Relaxed crystal structures

Ag2In2Te3S (C2), relaxed in r2SCAN:
{"group": "C2", "cell": {"a": 13.849, "b": 6.397, "c": 6.323, "beta": 116.15}, "sites": [["Ag", "4c", 0.1124, 0, 0.8312], ["In", "4c", 0.121, 0.4664, 0.3826], ["Te", "2a", 0, 0.7304, 0], ["Te", "4c", 0.249, 0.2232, 0.2388], ["S", "2b", 0, 0.2493, 0.5]]}

Ag2In2Se3S (C2), relaxed in r2SCAN:
{"group": "C2", "cell": {"a": 13.157, "b": 6.122, "c": 6.046, "beta": 117.05}, "sites": [["Ag", "4c", 0.1161, 0, 0.8371], ["In", "4c", 0.1247, 0.493, 0.3754], ["Se", "2a", 0, 0.7422, 0], ["Se", "4c", 0.2463, 0.2362, 0.2476], ["S", "2b", 0, 0.2693, 0.5]]}

Cu2In2Te3S (C2), relaxed in r2SCAN:
{"group": "C2", "cell": {"a": 13.547, "b": 6.048, "c": 6.069, "beta": 116.57}, "sites": [["Cu", "4c", 0.1133, 0, 0.8354], ["In", "4c", 0.1202, 0.4566, 0.3845], ["Te", "2a", 0, 0.7579, 0], ["Te", "4c", 0.2508, 0.2258, 0.2125], ["S", "2b", 0, 0.204, 0.5]]}
